Relaxed structures from a DFT study of Co at the coincidence interface of Cu(111) with Ti(0001)

They can include metastable forms and reference structures, such as a clean host or a free molecule. Learned potentials proposed many of the starting structures, and made any amorphous part.

A periodic cell (CoCu83Ti36, net moment 0.9 μB), relaxed in r2SCAN with the first 21 atoms held:
120
Lattice="7.5846 4.379 0 -7.5846 4.379 0 0 0 23.9018" pbc="T T T"
Ti -0.795 1.485 19.975
Ti -3.324 2.944 19.976
Ti 1.733 2.944 19.976
Ti -5.852 4.404 19.991
Ti -0.795 4.404 19.991
Ti 4.261 4.404 19.991
Ti -3.324 5.864 19.975
Ti 1.733 5.864 19.975
Ti -0.795 7.323 19.976
Cu -2.06 2.221 22.222
Cu 0.474 2.211 22.222
Cu 2.997 2.221 22.222
Cu -3.33 4.401 22.222
Cu 1.727 4.401 22.222
Cu 6.783 4.401 22.222
Cu -2.054 6.59 22.222
Cu 0.469 6.6 22.222
Cu 3.002 6.59 22.222
Cu -5.852 4.404 22.43
Cu -0.795 4.404 22.43
Cu 4.261 4.404 22.43
Cu -0.79 1.484 0.448
Cu -3.318 5.863 0.447
Cu 1.738 5.864 0.447
Cu 1.739 1.504 0.488
Cu -4.565 3.664 0.487
Cu -2.07 3.665 0.489
Cu 0.491 3.664 0.488
Cu 2.985 3.665 0.488
Cu 5.547 3.665 0.487
Cu -0.789 5.883 0.487
Cu 4.267 5.882 0.488
Cu 0.458 8.044 0.489
Cu 0.477 0.756 2.54
Cu -0.785 2.94 2.539
Cu 4.27 2.941 2.538
Cu -4.576 5.133 2.538
Cu -2.05 5.135 2.538
Cu 0.48 5.135 2.539
Cu 3.003 5.134 2.538
Cu 5.536 5.133 2.539
Cu 1.743 7.321 2.538
Cu -3.313 2.942 2.557
Cu 1.742 2.943 2.558
Cu -0.786 7.323 2.556
Cu -2.041 2.211 4.612
Cu 0.482 2.213 4.613
Cu 3.012 2.211 4.611
Cu -5.836 4.405 4.607
Cu -3.305 4.405 4.606
Cu -0.778 4.402 4.606
Cu 1.747 4.405 4.611
Cu 4.274 4.402 4.604
Cu 6.806 4.407 4.61
Cu -2.046 6.593 4.606
Cu 0.485 6.595 4.609
Cu 3.01 6.591 4.607
Cu -0.773 1.485 6.689
Cu 1.747 1.485 6.681
Cu -4.561 3.676 6.664
Cu -2.033 3.667 6.672
Cu 0.493 3.674 6.681
Cu 3.014 3.667 6.673
Cu 5.548 3.679 6.664
Cu -3.302 5.863 6.673
Cu -0.778 5.863 6.665
Cu 1.752 5.865 6.675
Cu 4.277 5.861 6.668
Cu 0.492 8.056 6.676
Cu -3.295 2.939 8.73
Cu 4.311 2.95 8.729
Cu -4.578 5.146 8.728
Cu -2.04 5.11 8.731
Cu 0.475 5.149 8.733
Cu 3.013 5.109 8.732
Cu 5.528 5.149 8.736
Cu -0.769 7.322 8.722
Cu 1.782 7.332 8.731
Cu 0.485 0.749 8.772
Cu -0.739 2.945 8.762
Cu 1.749 2.935 8.762
Cu -1.969 2.304 10.819
Cu 3.087 2.299 10.794
Cu -3.406 4.397 10.795
Cu 1.65 4.397 10.802
Cu 6.711 4.395 10.786
Cu -1.969 6.5 10.807
Cu 3.087 6.496 10.809
Cu 0.555 6.681 10.803
Cu -5.826 4.398 10.87
Cu -0.77 4.404 10.876
Cu 4.289 4.397 10.881
Co 0.571 2.125 10.983
Ti 0.03 2.957 13.041
Ti 2.516 1.464 13.066
Ti -5.031 2.983 13.086
Ti 5.085 2.973 13.091
Ti -7.499 4.418 13.072
Ti -2.453 4.404 13.091
Ti 2.622 4.385 13.09
Ti 0.021 5.839 13.088
Ti 5.076 5.816 13.092
Ti -0.803 1.482 15.32
Ti -3.326 2.94 15.315
Ti 1.728 2.946 15.329
Ti -5.859 4.408 15.346
Ti -0.802 4.406 15.343
Ti -3.338 5.864 15.304
Ti 1.73 5.861 15.307
Ti -0.799 7.324 15.312
Ti 4.257 4.4 15.359
Ti -2.486 1.474 17.747
Ti 5.099 2.95 17.746
Ti -5.014 2.952 17.745
Ti 0.041 2.953 17.733
Ti -7.525 4.403 17.743
Ti -2.468 4.402 17.744
Ti 2.587 4.403 17.747
Ti 0.044 5.85 17.744
Ti -5.016 5.853 17.742

A periodic cell (CoCu83Ti36, net moment 1.2 μB), relaxed in r2SCAN with the first 21 atoms held:
120
Lattice="7.5846 4.379 0 -7.5846 4.379 0 0 0 23.9018" pbc="T T T"
Ti -0.795 1.485 19.975
Ti -3.324 2.944 19.976
Ti 1.733 2.944 19.976
Ti -5.852 4.404 19.991
Ti -0.795 4.404 19.991
Ti 4.261 4.404 19.991
Ti -3.324 5.864 19.975
Ti 1.733 5.864 19.975
Ti -0.795 7.323 19.976
Cu -2.06 2.221 22.222
Cu 0.474 2.211 22.222
Cu 2.997 2.221 22.222
Cu -3.33 4.401 22.222
Cu 1.727 4.401 22.222
Cu 6.783 4.401 22.222
Cu -2.054 6.59 22.222
Cu 0.469 6.6 22.222
Cu 3.002 6.59 22.222
Cu -5.852 4.404 22.43
Cu -0.795 4.404 22.43
Cu 4.261 4.404 22.43
Cu -0.793 1.486 0.446
Cu -3.322 5.866 0.446
Cu 1.735 5.866 0.447
Cu 1.735 1.505 0.487
Cu -4.569 3.666 0.487
Cu -2.074 3.667 0.488
Cu 0.487 3.667 0.487
Cu 2.982 3.667 0.488
Cu 5.544 3.666 0.487
Cu -0.793 5.885 0.487
Cu 4.264 5.885 0.486
Cu 0.454 8.046 0.488
Cu 0.47 0.759 2.538
Cu -0.792 2.944 2.537
Cu 4.263 2.945 2.536
Cu -4.583 5.137 2.538
Cu -2.059 5.137 2.537
Cu 0.473 5.138 2.537
Cu 2.998 5.139 2.536
Cu 5.53 5.137 2.537
Cu 1.735 7.324 2.538
Cu -3.32 2.947 2.556
Cu 1.736 2.947 2.556
Cu -0.793 7.325 2.556
Cu -2.051 2.216 4.606
Cu 0.473 2.218 4.609
Cu 3.003 2.217 4.609
Cu -5.846 4.408 4.606
Cu -3.319 4.41 4.609
Cu -0.79 4.408 4.602
Cu 1.739 4.413 4.606
Cu 4.266 4.408 4.602
Cu 6.796 4.41 4.608
Cu -2.058 6.597 4.605
Cu 0.475 6.598 4.61
Cu 3 6.598 4.608
Cu -0.785 1.491 6.679
Cu 1.737 1.488 6.674
Cu -4.579 3.684 6.674
Cu -2.05 3.676 6.666
Cu 0.48 3.685 6.665
Cu 3.006 3.677 6.665
Cu 5.536 3.683 6.666
Cu -3.319 5.869 6.679
Cu -0.794 5.87 6.666
Cu 1.74 5.874 6.679
Cu 4.265 5.87 6.665
Cu 0.479 8.057 6.674
Cu -3.313 2.951 8.729
Cu -0.76 2.958 8.733
Cu 1.743 2.952 8.729
Cu 4.292 2.958 8.732
Cu -2.059 5.116 8.732
Cu 3 5.119 8.73
Cu 0.459 5.161 8.733
Cu 5.516 5.157 8.732
Cu -0.786 7.329 8.73
Cu 0.478 0.735 8.751
Cu -4.604 5.154 8.753
Cu 1.765 7.346 8.754
Cu 0.544 2.124 10.81
Cu -1.994 2.32 10.803
Cu 3.059 2.32 10.805
Cu -3.432 4.411 10.812
Cu 1.633 4.414 10.798
Cu 6.69 4.413 10.8
Cu -1.989 6.506 10.799
Cu 3.07 6.506 10.799
Cu 0.537 6.707 10.818
Cu -0.785 4.411 10.878
Cu 4.272 4.409 10.877
Co -5.841 4.411 11.013
Ti -5.037 3.006 13.074
Ti 0.026 2.987 13.085
Ti 5.083 2.988 13.084
Ti -7.465 4.395 13.079
Ti -2.429 4.397 13.088
Ti 2.627 4.396 13.087
Ti -5.048 5.806 13.078
Ti 0.02 5.82 13.088
Ti 5.076 5.821 13.086
Ti -0.796 1.485 15.303
Ti -3.326 2.942 15.31
Ti 1.73 2.943 15.31
Ti -3.324 5.866 15.303
Ti 1.734 5.866 15.302
Ti -0.799 7.322 15.31
Ti -5.85 4.401 15.378
Ti -0.794 4.402 15.359
Ti 4.262 4.402 15.36
Ti -2.481 1.477 17.744
Ti -5.008 2.945 17.745
Ti 0.047 2.946 17.745
Ti 5.103 2.947 17.744
Ti -7.531 4.402 17.744
Ti -2.474 4.402 17.744
Ti 2.584 4.402 17.743
Ti -5.008 5.858 17.744
Ti 0.048 5.856 17.744

A periodic cell (CoCu83Ti36, net moment 1.7 μB), relaxed in r2SCAN with the first 21 atoms held:
120
Lattice="7.5846 4.379 0 -7.5846 4.379 0 0 0 23.9018" pbc="T T T"
Ti -0.795 1.485 19.975
Ti -3.324 2.944 19.976
Ti 1.733 2.944 19.976
Ti -5.852 4.404 19.991
Ti -0.795 4.404 19.991
Ti 4.261 4.404 19.991
Ti -3.324 5.864 19.975
Ti 1.733 5.864 19.975
Ti -0.795 7.323 19.976
Cu -2.06 2.221 22.222
Cu 0.474 2.211 22.222
Cu 2.997 2.221 22.222
Cu -3.33 4.401 22.222
Cu 1.727 4.401 22.222
Cu 6.783 4.401 22.222
Cu -2.054 6.59 22.222
Cu 0.469 6.6 22.222
Cu 3.002 6.59 22.222
Cu -5.852 4.404 22.43
Cu -0.795 4.404 22.43
Cu 4.261 4.404 22.43
Cu -0.792 1.487 0.445
Cu -3.321 5.866 0.445
Cu 1.736 5.866 0.445
Cu 1.736 1.506 0.485
Cu -4.568 3.667 0.485
Cu -2.073 3.667 0.486
Cu 0.488 3.667 0.485
Cu 2.983 3.667 0.487
Cu 5.544 3.667 0.485
Cu -0.792 5.885 0.485
Cu 4.265 5.885 0.485
Cu 0.455 8.046 0.486
Cu 0.471 0.759 2.534
Cu -0.791 2.945 2.534
Cu 4.266 2.945 2.534
Cu -4.582 5.138 2.534
Cu -2.057 5.139 2.534
Cu 0.474 5.139 2.534
Cu 3 5.139 2.534
Cu 5.532 5.139 2.534
Cu 1.738 7.324 2.534
Cu -3.319 2.948 2.553
Cu 1.737 2.948 2.553
Cu -0.791 7.327 2.553
Cu -2.049 2.218 4.604
Cu 0.474 2.219 4.602
Cu 3.007 2.219 4.603
Cu -5.843 4.408 4.599
Cu -3.315 4.413 4.604
Cu -0.788 4.41 4.599
Cu 1.741 4.413 4.601
Cu 4.27 4.41 4.599
Cu 6.797 4.412 4.604
Cu -2.053 6.599 4.604
Cu 0.478 6.598 4.604
Cu 3.002 6.598 4.603
Cu -0.782 1.493 6.675
Cu 1.742 1.491 6.662
Cu -4.574 3.682 6.662
Cu -2.049 3.68 6.662
Cu 0.482 3.684 6.662
Cu 3.009 3.681 6.662
Cu 5.539 3.686 6.664
Cu -3.314 5.874 6.674
Cu -0.789 5.871 6.664
Cu 1.742 5.87 6.674
Cu 4.27 5.872 6.662
Cu 0.482 8.057 6.664
Cu 0.476 0.741 8.732
Cu -3.309 2.952 8.726
Cu -0.764 2.961 8.731
Co 1.747 2.952 8.727
Cu 4.296 2.96 8.733
Cu -2.052 5.121 8.732
Cu 3.007 5.122 8.729
Cu -4.592 5.154 8.73
Cu 0.463 5.158 8.732
Cu 5.521 5.157 8.733
Cu -0.782 7.332 8.729
Cu 1.767 7.338 8.733
Cu 0.541 2.132 10.804
Cu -1.992 2.321 10.812
Cu 3.067 2.316 10.81
Cu -3.416 4.415 10.805
Cu 1.643 4.42 10.801
Cu 6.692 4.414 10.806
Cu -1.98 6.507 10.808
Cu 3.074 6.511 10.806
Cu 0.538 6.704 10.813
Cu -5.836 4.417 10.881
Cu -0.776 4.409 10.881
Cu 4.273 4.41 10.882
Ti -5.029 2.981 13.091
Ti 0.028 2.982 13.091
Ti 5.085 2.982 13.092
Ti -7.485 4.398 13.094
Ti -2.428 4.399 13.093
Ti 2.629 4.397 13.092
Ti -5.029 5.82 13.094
Ti 0.026 5.823 13.094
Ti 5.083 5.821 13.093
Ti -0.793 1.485 15.313
Ti -3.323 2.943 15.316
Ti 1.734 2.942 15.315
Ti -3.32 5.864 15.313
Ti 1.736 5.863 15.312
Ti -0.794 7.322 15.317
Ti -5.849 4.401 15.361
Ti -0.793 4.402 15.361
Ti 4.263 4.402 15.361
Ti -2.483 1.475 17.746
Ti -5.01 2.949 17.746
Ti 0.047 2.949 17.747
Ti 5.103 2.949 17.747
Ti -7.525 4.401 17.746
Ti -2.469 4.401 17.745
Ti 2.587 4.401 17.745
Ti -5.011 5.854 17.746
Ti 0.045 5.854 17.746

A periodic cell (CoCu83Ti36, net moment 1.8 μB), relaxed in r2SCAN with the first 21 atoms held:
120
Lattice="7.5846 4.379 0 -7.5846 4.379 0 0 0 23.9018" pbc="T T T"
Ti -0.795 1.485 19.975
Ti -3.324 2.944 19.976
Ti 1.733 2.944 19.976
Ti -5.852 4.404 19.991
Ti -0.795 4.404 19.991
Ti 4.261 4.404 19.991
Ti -3.324 5.864 19.975
Ti 1.733 5.864 19.975
Ti -0.795 7.323 19.976
Cu -2.06 2.221 22.222
Cu 0.474 2.211 22.222
Cu 2.997 2.221 22.222
Cu -3.33 4.401 22.222
Cu 1.727 4.401 22.222
Cu 6.783 4.401 22.222
Cu -2.054 6.59 22.222
Cu 0.469 6.6 22.222
Cu 3.002 6.59 22.222
Cu -5.852 4.404 22.43
Cu -0.795 4.404 22.43
Cu 4.261 4.404 22.43
Cu -0.794 1.488 0.444
Cu -3.322 5.867 0.444
Cu 1.734 5.867 0.445
Cu 1.735 1.507 0.485
Cu -4.569 3.667 0.485
Cu -2.075 3.668 0.486
Cu 0.487 3.667 0.485
Cu 2.982 3.668 0.486
Cu 5.544 3.667 0.485
Cu -0.793 5.886 0.485
Cu 4.264 5.886 0.485
Cu 0.453 8.047 0.486
Cu 0.469 0.761 2.533
Cu -0.793 2.947 2.533
Cu 4.263 2.947 2.534
Cu -4.584 5.14 2.534
Cu -2.06 5.14 2.534
Cu 0.473 5.14 2.534
Cu 2.998 5.141 2.533
Cu 5.529 5.14 2.534
Cu 1.735 7.326 2.533
Cu -3.322 2.95 2.553
Cu 1.736 2.95 2.552
Cu -0.793 7.328 2.552
Cu -2.054 2.221 4.602
Cu 0.472 2.222 4.6
Cu 3.003 2.221 4.604
Cu -5.847 4.412 4.599
Cu -3.319 4.415 4.603
Cu -0.79 4.412 4.598
Cu 1.739 4.415 4.602
Cu 4.266 4.412 4.598
Cu 6.795 4.414 4.602
Cu -2.057 6.601 4.602
Cu 0.475 6.6 4.603
Cu 2.999 6.601 4.603
Cu -0.789 1.495 6.67
Cu 1.734 1.496 6.664
Cu -4.58 3.689 6.663
Cu -2.051 3.683 6.663
Cu 0.479 3.688 6.661
Cu 3.008 3.683 6.661
Cu 5.534 3.686 6.662
Cu -3.319 5.877 6.671
Cu -0.792 5.873 6.664
Cu 1.74 5.876 6.672
Cu 4.265 5.876 6.664
Cu 0.477 8.059 6.662
Cu 0.472 0.744 8.729
Cu -3.317 2.958 8.726
Co -0.77 2.962 8.732
Cu 1.744 2.959 8.724
Cu 4.289 2.965 8.733
Cu -2.058 5.128 8.729
Cu 2.999 5.125 8.731
Cu -4.598 5.163 8.732
Cu 0.458 5.165 8.73
Cu 5.513 5.16 8.729
Cu -0.787 7.337 8.727
Cu 1.76 7.343 8.733
Cu 0.539 2.139 10.798
Cu -2.007 2.327 10.816
Cu 3.058 2.326 10.816
Cu -3.419 4.421 10.801
Cu 1.633 4.423 10.803
Cu 6.689 4.426 10.802
Cu -1.991 6.517 10.804
Cu 3.062 6.516 10.803
Cu 0.527 6.709 10.816
Cu -5.84 4.418 10.884
Cu -0.788 4.417 10.882
Cu 4.27 4.417 10.885
Ti -5.029 2.979 13.091
Ti 0.03 2.98 13.086
Ti 5.084 2.979 13.091
Ti -7.488 4.394 13.093
Ti -2.432 4.39 13.094
Ti 2.624 4.393 13.095
Ti -5.03 5.818 13.097
Ti 0.023 5.821 13.099
Ti 5.079 5.818 13.102
Ti -0.792 1.485 15.313
Ti -3.329 2.94 15.32
Ti 1.729 2.939 15.317
Ti -3.321 5.862 15.313
Ti 1.736 5.863 15.314
Ti -0.799 7.32 15.318
Ti -5.852 4.397 15.361
Ti -0.794 4.395 15.36
Ti 4.261 4.394 15.363
Ti -2.482 1.473 17.746
Ti -5.01 2.948 17.747
Ti 0.047 2.948 17.747
Ti 5.102 2.948 17.747
Ti -7.524 4.401 17.745
Ti -2.468 4.4 17.746
Ti 2.589 4.4 17.746
Ti -5.01 5.852 17.745
Ti 0.046 5.852 17.746

A periodic cell (CoCu84Ti36), relaxed in r2SCAN with the first 21 atoms held:
121
Lattice="7.5846 4.379 0 -7.5846 4.379 0 0 0 23.9018" pbc="T T T"
Ti -0.795 1.485 19.975
Ti -3.324 2.944 19.976
Ti 1.733 2.944 19.976
Ti -5.852 4.404 19.991
Ti -0.795 4.404 19.991
Ti 4.261 4.404 19.991
Ti -3.324 5.864 19.975
Ti 1.733 5.864 19.975
Ti -0.795 7.323 19.976
Cu -2.06 2.221 22.222
Cu 0.474 2.211 22.222
Cu 2.997 2.221 22.222
Cu -3.33 4.401 22.222
Cu 1.727 4.401 22.222
Cu 6.783 4.401 22.222
Cu -2.054 6.59 22.222
Cu 0.469 6.6 22.222
Cu 3.002 6.59 22.222
Cu -5.852 4.404 22.43
Cu -0.795 4.404 22.43
Cu 4.261 4.404 22.43
Cu -0.807 1.49 0.433
Cu -3.335 5.869 0.437
Cu 1.721 5.869 0.436
Cu 1.723 1.509 0.477
Cu -4.581 3.669 0.478
Cu -2.087 3.671 0.477
Cu 0.476 3.668 0.479
Cu 2.97 3.67 0.476
Cu 5.532 3.667 0.48
Cu -0.806 5.887 0.477
Cu 4.25 5.888 0.476
Cu 0.441 8.049 0.477
Cu 0.446 0.765 2.514
Cu 4.242 2.949 2.521
Cu -3.345 2.953 2.537
Cu -0.815 2.95 2.516
Cu 1.715 2.952 2.539
Cu -4.606 5.143 2.521
Cu -2.082 5.143 2.52
Cu 0.451 5.142 2.521
Cu 2.974 5.143 2.519
Cu 5.507 5.143 2.515
Cu -0.815 7.329 2.54
Cu 1.711 7.328 2.519
Cu -2.087 2.228 4.574
Cu 0.44 2.227 4.576
Cu 2.973 2.225 4.588
Cu -5.886 4.418 4.573
Cu -3.353 4.42 4.585
Cu -0.823 4.415 4.578
Cu 1.707 4.419 4.585
Cu 4.236 4.417 4.573
Cu 6.76 4.418 4.575
Cu -2.09 6.601 4.586
Cu 0.441 6.601 4.588
Cu 2.963 6.607 4.581
Cu -0.831 1.502 6.625
Cu 1.696 1.504 6.635
Cu -4.639 3.703 6.63
Cu -2.098 3.69 6.63
Cu 0.438 3.693 6.633
Cu 2.976 3.693 6.634
Cu 5.491 3.685 6.63
Cu -0.837 5.869 6.648
Cu 4.221 5.885 6.624
Cu 0.426 8.062 6.632
Cu -3.36 5.876 6.664
Cu 1.696 5.88 6.654
Cu 0.423 0.754 8.673
Cu -3.409 2.988 8.655
Cu -0.829 2.967 8.672
Cu 1.718 2.987 8.671
Cu 4.244 2.959 8.72
Cu -2.112 5.114 8.732
Cu 2.963 5.146 8.702
Cu -4.652 5.178 8.732
Cu 0.413 5.158 8.717
Cu 5.469 5.152 8.662
Cu -0.846 7.327 8.694
Cu 1.688 7.353 8.706
Cu -2.2 2.312 10.627
Cu 0.523 2.212 10.653
Cu 6.674 4.417 10.731
Cu 2.996 2.344 10.821
Cu -3.486 4.439 10.846
Cu 4.238 4.405 10.826
Cu 1.626 4.466 10.789
Cu -2.04 6.495 10.799
Cu 2.952 6.543 10.773
Cu 0.449 6.7 10.781
Cu -5.907 4.441 10.856
Cu -0.827 4.365 10.868
Co -0.902 1.77 12.487
Ti 5.158 3.007 13.108
Ti -5.018 3.068 13.092
Ti 0.438 3.299 13.094
Ti -2.307 4.199 13.095
Ti 2.715 4.272 13.102
Ti -5.007 5.777 13.125
Ti 4.663 5.803 13.076
Ti -0.045 5.89 13.101
Ti 0.168 8.602 13.078
Ti -0.808 1.552 15.079
Ti -3.259 5.824 15.273
Ti 1.767 5.831 15.26
Ti -3.358 2.969 15.422
Ti -5.858 4.414 15.438
Ti -0.762 4.419 15.421
Ti -0.79 7.338 15.441
Ti 1.824 2.896 15.485
Ti 4.303 4.345 15.465
Ti 0.045 0.082 17.731
Ti -2.441 1.459 17.725
Ti 0.033 2.922 17.727
Ti 0.081 5.845 17.749
Ti -5.044 2.932 17.753
Ti -2.452 4.418 17.76
Ti 2.595 4.438 17.756
Ti -4.955 5.819 17.766
Ti -2.506 7.295 17.765

A periodic cell (CoCu84Ti36), relaxed in r2SCAN with the first 21 atoms held:
121
Lattice="7.5846 4.379 0 -7.5846 4.379 0 0 0 23.9018" pbc="T T T"
Ti -0.795 1.485 19.975
Ti -3.324 2.944 19.976
Ti 1.733 2.944 19.976
Ti -5.852 4.404 19.991
Ti -0.795 4.404 19.991
Ti 4.261 4.404 19.991
Ti -3.324 5.864 19.975
Ti 1.733 5.864 19.975
Ti -0.795 7.323 19.976
Cu -2.06 2.221 22.222
Cu 0.474 2.211 22.222
Cu 2.997 2.221 22.222
Cu -3.33 4.401 22.222
Cu 1.727 4.401 22.222
Cu 6.783 4.401 22.222
Cu -2.054 6.59 22.222
Cu 0.469 6.6 22.222
Cu 3.002 6.59 22.222
Cu -5.852 4.404 22.43
Cu -0.795 4.404 22.43
Cu 4.261 4.404 22.43
Cu -0.789 1.502 0.437
Cu -3.318 5.88 0.437
Cu 1.739 5.88 0.437
Cu 1.74 1.519 0.475
Cu -4.564 3.679 0.478
Cu -2.071 3.681 0.479
Cu 0.493 3.68 0.476
Cu 2.985 3.68 0.478
Cu 5.549 3.679 0.478
Cu -0.789 5.898 0.476
Cu 4.268 5.898 0.474
Cu 0.456 8.059 0.48
Cu 0.477 0.784 2.518
Cu -3.313 2.972 2.537
Cu -0.783 2.973 2.516
Cu 1.744 2.972 2.536
Cu 4.271 2.97 2.519
Cu -4.577 5.162 2.519
Cu -2.052 5.164 2.521
Cu 0.482 5.164 2.517
Cu 3.007 5.163 2.518
Cu 5.54 5.163 2.519
Cu 1.743 7.348 2.522
Cu -0.786 7.35 2.541
Cu -2.036 2.259 4.575
Cu 0.485 2.256 4.576
Cu 3.014 2.253 4.581
Cu -5.838 4.442 4.58
Cu -3.311 4.448 4.583
Cu -0.779 4.449 4.575
Cu 1.752 4.448 4.577
Cu 4.282 4.445 4.577
Cu 6.807 4.445 4.585
Cu -2.049 6.636 4.587
Cu 0.485 6.63 4.586
Cu 3.013 6.633 4.58
Cu -0.769 1.54 6.636
Cu 1.75 1.536 6.63
Cu -4.571 3.727 6.642
Cu -2.039 3.735 6.628
Cu 0.492 3.736 6.625
Cu 3.029 3.726 6.627
Cu -0.786 5.922 6.643
Cu 1.756 5.918 6.64
Cu 4.296 5.925 6.621
Cu 0.491 8.092 6.644
Cu 5.554 3.732 6.651
Cu -3.306 5.917 6.652
Cu 0.491 0.781 8.679
Cu -3.294 3.023 8.687
Cu -0.768 3.022 8.671
Cu 1.764 3.021 8.664
Cu 4.312 3.008 8.71
Cu -4.586 5.209 8.7
Cu -2.036 5.181 8.716
Cu 0.466 5.228 8.682
Cu 3.061 5.203 8.651
Cu 5.552 5.216 8.705
Cu -0.766 7.391 8.735
Cu 1.775 7.382 8.729
Cu 1.764 4.604 10.628
Cu 0.49 2.2 10.652
Cu -2.022 2.379 10.78
Cu 3.059 2.361 10.763
Cu 4.316 4.449 10.821
Cu -3.389 4.508 10.771
Cu 6.721 4.5 10.816
Cu -1.948 6.559 10.802
Cu 3.114 6.626 10.778
Cu -0.715 4.441 10.862
Cu -5.839 4.485 10.856
Cu 0.543 6.77 10.857
Co 1.511 3.243 12.508
Ti -0.458 2.772 13.092
Ti 5.032 2.927 13.11
Ti -5.1 3.028 13.091
Ti -7.469 4.325 13.129
Ti -2.472 4.496 13.097
Ti 2.868 4.768 13.077
Ti 0.135 5.619 13.095
Ti -4.948 5.702 13.081
Ti 5.152 5.692 13.095
Ti 1.678 3.003 15.094
Ti -3.309 2.891 15.26
Ti -0.798 7.238 15.285
Ti -5.859 4.418 15.434
Ti -0.834 4.38 15.413
Ti -3.351 5.865 15.429
Ti 1.728 5.915 15.416
Ti -0.798 1.375 15.48
Ti 4.295 4.34 15.462
Ti 2.526 1.519 17.733
Ti 0.072 2.946 17.728
Ti -2.481 4.371 17.749
Ti 2.581 4.363 17.725
Ti -2.516 1.486 17.756
Ti -4.979 2.972 17.753
Ti 0.025 5.842 17.76
Ti -2.446 7.33 17.767
Ti 0.059 8.714 17.767

A slab (CoCu84Ti36, net moment 5.8 μB), relaxed in r2SCAN with the first 21 atoms held:
121
Lattice="7.5846 4.379 0 -7.5846 4.379 0 0 0 34.55" pbc="T T F"
Ti -0.796 1.485 13.37
Ti -3.325 2.944 13.371
Ti 1.732 2.944 13.371
Ti -5.853 4.404 13.387
Ti -0.796 4.404 13.387
Ti 4.26 4.404 13.387
Ti -3.324 5.863 13.37
Ti 1.732 5.863 13.37
Ti -0.796 7.323 13.371
Cu -2.06 2.221 15.617
Cu 0.474 2.211 15.617
Cu 2.997 2.221 15.617
Cu -3.33 4.401 15.617
Cu 1.726 4.401 15.617
Cu 6.783 4.401 15.617
Cu -2.054 6.59 15.617
Cu 0.468 6.6 15.617
Cu 3.002 6.59 15.617
Cu -5.853 4.404 15.825
Cu -0.796 4.404 15.825
Cu 4.26 4.404 15.825
Co 1.229 4.941 4.924
Ti 0.107 3.04 6.372
Ti 2.491 7.164 6.359
Ti 0.046 0.064 6.513
Ti -2.445 1.504 6.498
Ti 5.117 2.96 6.452
Ti -2.513 4.401 6.51
Ti -4.997 5.847 6.495
Ti 2.6 4.399 6.643
Ti 0.034 5.882 6.614
Ti -5.806 4.339 8.648
Ti -0.768 1.544 8.675
Ti -3.401 2.932 8.655
Ti 1.681 2.89 8.732
Ti -0.805 4.342 8.723
Ti 4.336 4.398 8.73
Ti -3.298 5.923 8.679
Ti -0.833 7.369 8.73
Ti 1.736 5.89 8.809
Ti -2.489 1.476 11.14
Ti -5.018 2.958 11.141
Ti 0.044 2.972 11.141
Ti -7.513 4.409 11.136
Ti -2.47 4.396 11.146
Ti 2.6 4.389 11.143
Ti -5.019 5.838 11.149
Ti 0.022 5.847 11.148
Ti 5.097 2.961 11.153
Cu -0.792 1.486 17.744
Cu -3.321 5.865 17.744
Cu 1.736 5.865 17.744
Cu 1.736 1.505 17.784
Cu -4.569 3.666 17.784
Cu -2.073 3.666 17.786
Cu 0.488 3.666 17.784
Cu 2.983 3.666 17.786
Cu 5.544 3.666 17.784
Cu -0.793 5.884 17.784
Cu 4.264 5.884 17.785
Cu 0.455 8.045 17.786
Cu 0.47 0.758 19.836
Cu -0.792 2.943 19.836
Cu 4.264 2.943 19.836
Cu -4.583 5.137 19.836
Cu -2.058 5.137 19.836
Cu 0.474 5.137 19.836
Cu 2.998 5.137 19.836
Cu 5.53 5.137 19.836
Cu 1.736 7.322 19.836
Cu -3.321 2.947 19.853
Cu 1.736 2.946 19.853
Cu -0.793 7.325 19.854
Cu -2.056 2.215 21.907
Cu 0.47 2.216 21.907
Cu 3.001 2.215 21.907
Cu -5.849 4.405 21.902
Cu -3.321 4.407 21.907
Cu -0.793 4.405 21.902
Cu 1.735 4.407 21.907
Cu 4.263 4.405 21.902
Cu 6.792 4.407 21.907
Cu -2.058 6.594 21.907
Cu 0.472 6.594 21.907
Cu 2.998 6.594 21.907
Cu -0.79 1.488 23.973
Cu 1.738 1.488 23.971
Cu -4.583 3.678 23.971
Cu -2.054 3.677 23.971
Cu 0.474 3.678 23.971
Cu 3.002 3.677 23.971
Cu 5.53 3.678 23.971
Cu -3.318 5.867 23.973
Cu -0.79 5.867 23.971
Cu 1.738 5.867 23.973
Cu 4.266 5.867 23.971
Cu 0.474 8.056 23.971
Cu 0.477 0.76 26.031
Cu -3.315 2.949 26.031
Cu -0.787 2.949 26.031
Cu 1.741 2.949 26.031
Cu 4.269 2.949 26.031
Cu -4.579 5.139 26.031
Cu -2.051 5.139 26.031
Cu 0.477 5.139 26.031
Cu 3.005 5.139 26.031
Cu 5.533 5.139 26.031
Cu -0.787 7.328 26.03
Cu 1.741 7.328 26.031
Cu -2.051 2.219 28.073
Cu 0.477 2.219 28.073
Cu 3.005 2.219 28.073
Cu -5.844 4.409 28.073
Cu -3.315 4.409 28.073
Cu -0.787 4.409 28.073
Cu 1.741 4.409 28.073
Cu 4.269 4.409 28.073
Cu 6.797 4.409 28.073
Cu -2.051 6.598 28.073
Cu 0.477 6.598 28.073
Cu 3.005 6.598 28.073
